Relaxed structures from a DFT study of atomic Cl adsorbed on Al-terminated θ-CuAl2(001) precovered with 15.7 Al per nm²

They can include metastable forms and reference structures, such as a clean host or a free molecule. Learned potentials proposed many of the starting structures, and made any amorphous part.

A slab (Al87ClCu24), relaxed in rev-vdW-DF2 with the first 48 atoms held:
112
Lattice="12.0884 0 0 0 12.0884 0 0 0 25" pbc="T T F"
Al 3.979 0.957 6
Al 10.023 0.957 6
Al 0.957 2.065 6
Al 7.001 2.065 6
Al 5.088 3.979 6
Al 11.132 3.979 6
Al 2.065 5.088 6
Al 8.11 5.088 6
Al 3.979 7.001 6
Al 10.023 7.001 6
Al 0.957 8.11 6
Al 7.001 8.11 6
Al 5.088 10.023 6
Al 11.132 10.023 6
Al 2.065 11.132 6
Al 8.11 11.132 6
Cu 0 0 7.218
Cu 6.044 0 7.218
Cu 3.022 3.022 7.218
Cu 9.066 3.022 7.218
Cu 0 6.044 7.218
Cu 6.044 6.044 7.218
Cu 3.022 9.066 7.218
Cu 9.066 9.066 7.218
Al 2.065 0.957 8.435
Al 8.11 0.957 8.435
Al 5.088 2.065 8.435
Al 11.132 2.065 8.435
Al 0.957 3.979 8.435
Al 7.001 3.979 8.435
Al 3.979 5.088 8.435
Al 10.023 5.088 8.435
Al 2.065 7.001 8.435
Al 8.11 7.001 8.435
Al 5.088 8.11 8.435
Al 11.132 8.11 8.435
Al 0.957 10.023 8.435
Al 7.001 10.023 8.435
Al 3.979 11.132 8.435
Al 10.023 11.132 8.435
Cu 0 0 9.653
Cu 6.044 0 9.653
Cu 3.022 3.022 9.653
Cu 9.066 3.022 9.653
Cu 0 6.044 9.653
Cu 6.044 6.044 9.653
Cu 3.022 9.066 9.653
Cu 9.066 9.066 9.653
Al 3.975 0.949 10.788
Al 9.996 0.93 10.804
Al 0.944 2.077 10.815
Al 7.001 2.084 10.809
Al 5.044 4.034 10.842
Al 11.145 3.966 10.819
Al 8.091 5.109 10.786
Al 9.998 6.995 10.772
Al 1.011 8.051 10.849
Al 6.985 8.131 10.839
Al 5.112 10.008 10.842
Al 11.145 10.015 10.794
Al 2.089 11.128 10.782
Al 2.071 5.095 10.869
Al 3.979 7.003 10.89
Al 8.086 11.116 10.88
Cu 0.018 0.002 12.104
Cu 2.974 3.022 12.125
Cu 9.071 3.038 12.115
Cu 12.082 6.002 12.133
Cu 6.006 6.079 12.14
Cu 3.041 9.029 12.14
Cu 9.056 9.115 12.119
Cu 6.101 0.017 12.154
Al 5.121 2.175 12.961
Al 9.899 5.194 13.033
Al 11.171 8.13 12.979
Al 0.926 10.007 13.018
Al 2.128 0.869 13.063
Al 11.147 2.076 13.07
Al 7.022 3.99 13.065
Al 10.011 11.226 13.135
Al 8.016 7.142 13.196
Al 4.071 11.064 13.154
Al 8.113 1.056 13.305
Al 0.971 3.991 13.331
Al 3.921 5.077 13.289
Al 2.057 6.942 13.307
Al 5.11 8.143 13.388
Al 7.038 10.066 13.452
Al 5.89 0.317 14.772
Al 3.109 2.756 14.794
Al 6.15 5.883 14.777
Al 11.82 6.129 14.786
Al 9.353 9.032 14.766
Al 2.84 9.193 14.769
Al 9.077 3.279 14.921
Al 0.273 11.929 14.923
Al 9.846 0.694 15.379
Al 5.916 3.14 15.378
Al 0.067 8.966 15.357
Al 11.891 2.596 15.518
Al 9.068 6.075 15.497
Al 3.061 12.069 15.5
Al 5.101 10.144 15.933
Al 7.174 8.094 15.989
Al 7.782 10.841 16.119
Al 1.432 4.486 16.166
Al 4.063 4.876 16.224
Al 1.823 7.132 16.247
Al 4.499 7.532 16.188
Al 7.607 1.487 16.551
Al 10.533 10.593 16.701
Cl 10.852 10.587 18.819

A slab (Al87ClCu24), relaxed in rev-vdW-DF2 with the first 48 atoms held:
112
Lattice="12.0884 0 0 0 12.0884 0 0 0 25" pbc="T T F"
Al 3.979 0.957 6
Al 10.023 0.957 6
Al 0.957 2.065 6
Al 7.001 2.065 6
Al 5.088 3.979 6
Al 11.132 3.979 6
Al 2.065 5.088 6
Al 8.11 5.088 6
Al 3.979 7.001 6
Al 10.023 7.001 6
Al 0.957 8.11 6
Al 7.001 8.11 6
Al 5.088 10.023 6
Al 11.132 10.023 6
Al 2.065 11.132 6
Al 8.11 11.132 6
Cu 0 0 7.218
Cu 6.044 0 7.218
Cu 3.022 3.022 7.218
Cu 9.066 3.022 7.218
Cu 0 6.044 7.218
Cu 6.044 6.044 7.218
Cu 3.022 9.066 7.218
Cu 9.066 9.066 7.218
Al 2.065 0.957 8.435
Al 8.11 0.957 8.435
Al 5.088 2.065 8.435
Al 11.132 2.065 8.435
Al 0.957 3.979 8.435
Al 7.001 3.979 8.435
Al 3.979 5.088 8.435
Al 10.023 5.088 8.435
Al 2.065 7.001 8.435
Al 8.11 7.001 8.435
Al 5.088 8.11 8.435
Al 11.132 8.11 8.435
Al 0.957 10.023 8.435
Al 7.001 10.023 8.435
Al 3.979 11.132 8.435
Al 10.023 11.132 8.435
Cu 0 0 9.653
Cu 6.044 0 9.653
Cu 3.022 3.022 9.653
Cu 9.066 3.022 9.653
Cu 0 6.044 9.653
Cu 6.044 6.044 9.653
Cu 3.022 9.066 9.653
Cu 9.066 9.066 9.653
Al 9.998 6.991 10.748
Al 9.987 0.933 10.806
Al 3.959 0.952 10.791
Al 0.969 2.057 10.837
Al 7.006 2.072 10.811
Al 11.171 3.936 10.789
Al 5.037 4.038 10.843
Al 8.104 5.113 10.75
Al 1.001 8.077 10.84
Al 6.986 8.133 10.843
Al 11.128 10.028 10.81
Al 2.069 11.135 10.804
Al 2.086 5.101 10.851
Al 3.966 7.017 10.886
Al 5.106 10.011 10.862
Al 8.098 11.136 10.877
Cu 6.073 0.028 12.149
Cu 12.059 0.009 12.058
Cu 2.986 3.013 12.128
Cu 9.068 3.022 12.12
Cu 0.015 6.002 12.121
Cu 6.011 6.103 12.146
Cu 3.002 9.073 12.159
Cu 9.048 9.113 12.157
Al 9.924 5.181 12.931
Al 11.205 8.128 12.941
Al 5.121 2.174 12.963
Al 7.001 3.987 13.008
Al 11.126 2.066 13.115
Al 0.878 10.079 13.075
Al 3.915 11.216 13.072
Al 8.061 7.067 13.224
Al 1.876 0.99 13.262
Al 8.172 0.977 13.31
Al 0.986 3.991 13.298
Al 3.867 5.11 13.286
Al 2.045 6.996 13.331
Al 5.056 8.163 13.344
Al 10.108 11.22 13.298
Al 7.014 10.095 13.376
Al 6.097 5.856 14.719
Al 9.336 8.994 14.71
Al 5.914 0.307 14.755
Al 3.183 2.79 14.801
Al 9.001 3.278 14.834
Al 11.841 6.095 14.764
Al 2.797 9.261 14.81
Al 10.085 0.842 15.435
Al 0.36 2.283 15.427
Al 5.991 3.127 15.379
Al 9.2 5.92 15.428
Al 0.002 8.86 15.383
Al 0.513 11.629 15.364
Al 3.212 0.005 15.551
Al 5.226 10.005 15.696
Al 7.143 8.051 15.936
Al 4.447 7.475 16.114
Al 7.81 10.838 16.079
Al 1.473 4.496 16.159
Al 4.123 4.827 16.298
Al 1.796 7.14 16.285
Al 7.706 1.445 16.464
Al 10.446 10.562 16.632
Cl 8.396 6.778 17.541

A slab (Al87ClCu24), relaxed in rev-vdW-DF2 with the first 48 atoms held:
112
Lattice="12.0884 0 0 0 12.0884 0 0 0 25" pbc="T T F"
Al 3.979 0.957 6
Al 10.023 0.957 6
Al 0.957 2.065 6
Al 7.001 2.065 6
Al 5.088 3.979 6
Al 11.132 3.979 6
Al 2.065 5.088 6
Al 8.11 5.088 6
Al 3.979 7.001 6
Al 10.023 7.001 6
Al 0.957 8.11 6
Al 7.001 8.11 6
Al 5.088 10.023 6
Al 11.132 10.023 6
Al 2.065 11.132 6
Al 8.11 11.132 6
Cu 0 0 7.218
Cu 6.044 0 7.218
Cu 3.022 3.022 7.218
Cu 9.066 3.022 7.218
Cu 0 6.044 7.218
Cu 6.044 6.044 7.218
Cu 3.022 9.066 7.218
Cu 9.066 9.066 7.218
Al 2.065 0.957 8.435
Al 8.11 0.957 8.435
Al 5.088 2.065 8.435
Al 11.132 2.065 8.435
Al 0.957 3.979 8.435
Al 7.001 3.979 8.435
Al 3.979 5.088 8.435
Al 10.023 5.088 8.435
Al 2.065 7.001 8.435
Al 8.11 7.001 8.435
Al 5.088 8.11 8.435
Al 11.132 8.11 8.435
Al 0.957 10.023 8.435
Al 7.001 10.023 8.435
Al 3.979 11.132 8.435
Al 10.023 11.132 8.435
Cu 0 0 9.653
Cu 6.044 0 9.653
Cu 3.022 3.022 9.653
Cu 9.066 3.022 9.653
Cu 0 6.044 9.653
Cu 6.044 6.044 9.653
Cu 3.022 9.066 9.653
Cu 9.066 9.066 9.653
Al 9.996 0.926 10.816
Al 3.958 0.952 10.786
Al 0.964 2.055 10.845
Al 7.005 2.067 10.81
Al 11.171 3.934 10.789
Al 5.041 4.037 10.843
Al 8.11 5.095 10.767
Al 10.02 6.988 10.765
Al 0.997 8.077 10.842
Al 6.972 8.145 10.819
Al 11.116 10.033 10.826
Al 2.068 11.135 10.799
Al 2.092 5.096 10.858
Al 3.974 7.011 10.885
Al 5.098 10.022 10.851
Al 8.106 11.131 10.871
Cu 6.078 0.027 12.143
Cu 2.993 3.019 12.128
Cu 9.06 2.992 12.111
Cu 0.037 6 12.117
Cu 6.02 6.093 12.139
Cu 3.016 9.065 12.149
Cu 12.059 12.082 12.083
Cu 9.059 9.103 12.156
Al 5.122 2.168 12.963
Al 6.994 3.982 13.012
Al 10.042 5.048 13.048
Al 8.172 6.947 13.001
Al 11.193 8.108 12.971
Al 0.887 10.032 13.048
Al 11.121 2.051 13.134
Al 3.927 11.207 13.064
Al 1.909 0.98 13.248
Al 8.211 0.913 13.295
Al 0.992 3.982 13.303
Al 3.951 5.104 13.32
Al 2.087 6.974 13.321
Al 5.077 8.137 13.31
Al 7.042 10.085 13.322
Al 10.137 11.122 13.402
Al 5.915 0.312 14.752
Al 3.19 2.795 14.799
Al 8.959 3.252 14.833
Al 6.263 5.921 14.782
Al 11.877 6.1 14.779
Al 9.246 8.832 14.768
Al 2.814 9.264 14.801
Al 0.493 11.625 15.282
Al 0.381 2.275 15.436
Al 6.006 3.14 15.373
Al 9.11 6.006 15.404
Al 0.019 8.845 15.38
Al 10.094 0.853 15.469
Al 5.349 9.907 15.544
Al 3.218 12.074 15.544
Al 7.852 10.859 15.99
Al 4.483 7.466 16.057
Al 1.49 4.491 16.177
Al 4.153 4.842 16.264
Al 1.835 7.139 16.296
Al 7.215 8.02 16.426
Al 7.698 1.444 16.492
Al 10.444 10.527 16.569
Cl 7.644 7.655 18.508

A slab (Al87ClCu24), relaxed in rev-vdW-DF2 with the first 48 atoms held:
112
Lattice="12.0884 0 0 0 12.0884 0 0 0 25" pbc="T T F"
Al 3.979 0.957 6
Al 10.023 0.957 6
Al 0.957 2.065 6
Al 7.001 2.065 6
Al 5.088 3.979 6
Al 11.132 3.979 6
Al 2.065 5.088 6
Al 8.11 5.088 6
Al 3.979 7.001 6
Al 10.023 7.001 6
Al 0.957 8.11 6
Al 7.001 8.11 6
Al 5.088 10.023 6
Al 11.132 10.023 6
Al 2.065 11.132 6
Al 8.11 11.132 6
Cu 0 0 7.218
Cu 6.044 0 7.218
Cu 3.022 3.022 7.218
Cu 9.066 3.022 7.218
Cu 0 6.044 7.218
Cu 6.044 6.044 7.218
Cu 3.022 9.066 7.218
Cu 9.066 9.066 7.218
Al 2.065 0.957 8.435
Al 8.11 0.957 8.435
Al 5.088 2.065 8.435
Al 11.132 2.065 8.435
Al 0.957 3.979 8.435
Al 7.001 3.979 8.435
Al 3.979 5.088 8.435
Al 10.023 5.088 8.435
Al 2.065 7.001 8.435
Al 8.11 7.001 8.435
Al 5.088 8.11 8.435
Al 11.132 8.11 8.435
Al 0.957 10.023 8.435
Al 7.001 10.023 8.435
Al 3.979 11.132 8.435
Al 10.023 11.132 8.435
Cu 0 0 9.653
Cu 6.044 0 9.653
Cu 3.022 3.022 9.653
Cu 9.066 3.022 9.653
Cu 0 6.044 9.653
Cu 6.044 6.044 9.653
Cu 3.022 9.066 9.653
Cu 9.066 9.066 9.653
Al 9.987 0.935 10.809
Al 3.946 0.955 10.793
Al 0.964 2.058 10.845
Al 7.008 2.081 10.809
Al 11.165 3.945 10.806
Al 5.036 4.023 10.843
Al 8.115 5.106 10.766
Al 10.025 7.006 10.793
Al 1.007 8.099 10.843
Al 6.995 8.133 10.818
Al 5.108 10.028 10.838
Al 11.14 10.032 10.829
Al 2.054 11.13 10.815
Al 2.07 5.084 10.871
Al 3.951 6.993 10.851
Al 8.121 11.134 10.853
Cu 6.078 0.031 12.125
Cu 9.064 3.021 12.105
Cu 0.016 6.018 12.115
Cu 6.003 6.055 12.104
Cu 12.036 12.084 12.072
Cu 2.989 3.012 12.152
Cu 3.046 9.094 12.17
Cu 9.097 9.104 12.16
Al 5.142 2.177 12.974
Al 7.023 4 13.049
Al 9.971 5.131 13.032
Al 11.283 8.188 12.961
Al 3.888 11.292 13.049
Al 11.121 2.074 13.101
Al 8.083 7.014 13.092
Al 5.198 8.199 13.107
Al 0.981 10.15 13.188
Al 1.802 1.027 13.314
Al 8.194 0.967 13.289
Al 0.99 4.015 13.316
Al 3.914 5.126 13.303
Al 2.057 7.015 13.279
Al 7.14 10.178 13.333
Al 10.124 11.128 13.389
Al 5.896 0.23 14.71
Al 3.176 2.787 14.826
Al 9.043 3.26 14.829
Al 6.138 5.901 14.777
Al 11.819 6.135 14.761
Al 9.33 8.795 14.814
Al 3.087 9.212 14.788
Al 10.06 0.817 15.445
Al 0.287 2.312 15.439
Al 5.956 3.137 15.393
Al 6.685 8.444 15.364
Al 0.092 8.89 15.412
Al 9.032 5.995 15.456
Al 0.513 11.669 15.502
Al 3.222 12.076 15.572
Al 1.441 4.501 16.141
Al 1.895 7.114 16.115
Al 7.752 10.851 16.11
Al 4.093 4.91 16.256
Al 7.672 1.456 16.416
Al 4.483 7.542 16.549
Al 5.054 10.332 16.553
Al 10.395 10.514 16.581
Cl 4.476 9.022 18.461

A slab (Al87ClCu24), relaxed in rev-vdW-DF2 with the first 48 atoms held:
112
Lattice="12.0884 0 0 0 12.0884 0 0 0 25" pbc="T T F"
Al 3.979 0.957 6
Al 10.023 0.957 6
Al 0.957 2.065 6
Al 7.001 2.065 6
Al 5.088 3.979 6
Al 11.132 3.979 6
Al 2.065 5.088 6
Al 8.11 5.088 6
Al 3.979 7.001 6
Al 10.023 7.001 6
Al 0.957 8.11 6
Al 7.001 8.11 6
Al 5.088 10.023 6
Al 11.132 10.023 6
Al 2.065 11.132 6
Al 8.11 11.132 6
Cu 0 0 7.218
Cu 6.044 0 7.218
Cu 3.022 3.022 7.218
Cu 9.066 3.022 7.218
Cu 0 6.044 7.218
Cu 6.044 6.044 7.218
Cu 3.022 9.066 7.218
Cu 9.066 9.066 7.218
Al 2.065 0.957 8.435
Al 8.11 0.957 8.435
Al 5.088 2.065 8.435
Al 11.132 2.065 8.435
Al 0.957 3.979 8.435
Al 7.001 3.979 8.435
Al 3.979 5.088 8.435
Al 10.023 5.088 8.435
Al 2.065 7.001 8.435
Al 8.11 7.001 8.435
Al 5.088 8.11 8.435
Al 11.132 8.11 8.435
Al 0.957 10.023 8.435
Al 7.001 10.023 8.435
Al 3.979 11.132 8.435
Al 10.023 11.132 8.435
Cu 0 0 9.653
Cu 6.044 0 9.653
Cu 3.022 3.022 9.653
Cu 9.066 3.022 9.653
Cu 0 6.044 9.653
Cu 6.044 6.044 9.653
Cu 3.022 9.066 9.653
Cu 9.066 9.066 9.653
Al 3.951 0.943 10.787
Al 9.997 0.936 10.814
Al 0.964 2.064 10.844
Al 7.022 2.054 10.817
Al 5.053 4.013 10.814
Al 11.157 3.951 10.811
Al 2.073 5.091 10.847
Al 8.106 5.117 10.764
Al 10.001 7.002 10.774
Al 0.989 8.088 10.849
Al 6.979 8.137 10.843
Al 11.119 10.043 10.818
Al 2.07 11.137 10.811
Al 3.974 7.027 10.88
Al 5.1 10.015 10.858
Al 8.102 11.128 10.883
Cu 6.089 0.005 12.147
Cu 12.072 0.017 12.067
Cu 2.99 3.011 12.127
Cu 9.075 3.033 12.115
Cu 0.005 6.01 12.129
Cu 6.001 6.08 12.123
Cu 3.007 9.062 12.168
Cu 9.056 9.125 12.155
Al 5.113 2.142 12.955
Al 6.987 3.976 12.989
Al 9.906 5.191 13.014
Al 11.198 8.14 12.965
Al 11.139 2.078 13.121
Al 0.884 10.074 13.074
Al 3.948 11.187 13.102
Al 3.856 5.16 13.159
Al 7.998 7.098 13.195
Al 1.917 0.983 13.27
Al 8.213 0.956 13.282
Al 0.991 4.004 13.304
Al 2.025 7.016 13.393
Al 5.067 8.127 13.37
Al 7.021 10.044 13.411
Al 10.15 11.177 13.353
Al 5.964 0.272 14.727
Al 3.203 2.856 14.809
Al 8.977 3.284 14.816
Al 6.092 5.81 14.767
Al 11.807 6.12 14.778
Al 9.314 8.932 14.755
Al 2.781 9.289 14.835
Al 5.991 3.1 15.324
Al 10.098 0.869 15.435
Al 0.397 2.261 15.429
Al 0.01 8.852 15.408
Al 0.55 11.616 15.366
Al 9.062 5.998 15.493
Al 3.253 0.04 15.573
Al 5.208 10.017 15.743
Al 4.441 7.475 16.043
Al 7.17 7.966 16.021
Al 1.446 4.524 16.083
Al 7.789 10.794 16.145
Al 1.799 7.146 16.364
Al 7.702 1.441 16.464
Al 4.099 4.84 16.497
Al 10.442 10.58 16.577
Cl 4.588 4.377 18.55

A slab (Al87Cu24), relaxed in rev-vdW-DF2 with the first 48 atoms held:
111
Lattice="12.0884 0 0 0 12.0884 0 0 0 25" pbc="T T F"
Al 3.979 0.957 6
Al 10.023 0.957 6
Al 0.957 2.065 6
Al 7.001 2.065 6
Al 5.088 3.979 6
Al 11.132 3.979 6
Al 2.065 5.088 6
Al 8.11 5.088 6
Al 3.979 7.001 6
Al 10.023 7.001 6
Al 0.957 8.11 6
Al 7.001 8.11 6
Al 5.088 10.023 6
Al 11.132 10.023 6
Al 2.065 11.132 6
Al 8.11 11.132 6
Cu 0 0 7.218
Cu 6.044 0 7.218
Cu 3.022 3.022 7.218
Cu 9.066 3.022 7.218
Cu 0 6.044 7.218
Cu 6.044 6.044 7.218
Cu 3.022 9.066 7.218
Cu 9.066 9.066 7.218
Al 2.065 0.957 8.435
Al 8.11 0.957 8.435
Al 5.088 2.065 8.435
Al 11.132 2.065 8.435
Al 0.957 3.979 8.435
Al 7.001 3.979 8.435
Al 3.979 5.088 8.435
Al 10.023 5.088 8.435
Al 2.065 7.001 8.435
Al 8.11 7.001 8.435
Al 5.088 8.11 8.435
Al 11.132 8.11 8.435
Al 0.957 10.023 8.435
Al 7.001 10.023 8.435
Al 3.979 11.132 8.435
Al 10.023 11.132 8.435
Cu 0 0 9.653
Cu 6.044 0 9.653
Cu 3.022 3.022 9.653
Cu 9.066 3.022 9.653
Cu 0 6.044 9.653
Cu 6.044 6.044 9.653
Cu 3.022 9.066 9.653
Cu 9.066 9.066 9.653
Al 3.974 0.942 10.778
Al 9.991 0.924 10.803
Al 0.941 2.078 10.816
Al 7.002 2.079 10.805
Al 5.04 4.032 10.841
Al 11.143 3.964 10.815
Al 8.098 5.107 10.782
Al 10.008 6.995 10.777
Al 1.008 8.063 10.84
Al 6.986 8.136 10.838
Al 5.113 10.008 10.838
Al 11.144 10.025 10.805
Al 2.085 11.12 10.782
Al 2.074 5.096 10.864
Al 3.979 7.002 10.885
Al 8.096 11.12 10.875
Cu 6.104 0.016 12.14
Cu 2.971 3.021 12.127
Cu 9.064 3.036 12.111
Cu -0.001 5.994 12.127
Cu 6.005 6.076 12.137
Cu 3.05 9.027 12.136
Cu 9.078 9.126 12.14
Cu 0.015 12.087 12.111
Al 2.152 0.852 13.041
Al 5.111 2.157 12.961
Al 7.001 3.975 13.042
Al 9.92 5.172 13.039
Al 11.218 8.132 12.962
Al 0.949 10.021 13.04
Al 11.132 2.065 13.074
Al 8.029 7.111 13.165
Al 4.09 11.05 13.161
Al 8.174 0.998 13.265
Al 0.963 3.984 13.324
Al 3.921 5.078 13.293
Al 2.059 6.942 13.291
Al 10.068 11.194 13.265
Al 5.116 8.142 13.384
Al 7.038 10.064 13.434
Al 5.931 0.301 14.741
Al 9.356 8.955 14.738
Al 3.104 2.756 14.789
Al 6.16 5.879 14.77
Al 11.826 6.126 14.787
Al 2.85 9.182 14.772
Al 8.997 3.299 14.911
Al 0.282 12.015 14.912
Al 9.854 0.784 15.431
Al 5.917 3.129 15.371
Al 0.102 8.934 15.371
Al 11.791 2.715 15.516
Al 9.064 6.08 15.489
Al 3.067 12.076 15.488
Al 5.106 10.155 15.919
Al 7.165 8.096 15.985
Al 7.811 10.829 16.118
Al 1.452 4.474 16.173
Al 4.082 4.872 16.227
Al 1.853 7.102 16.224
Al 4.514 7.53 16.189
Al 7.579 1.467 16.552
Al 10.533 10.597 16.552
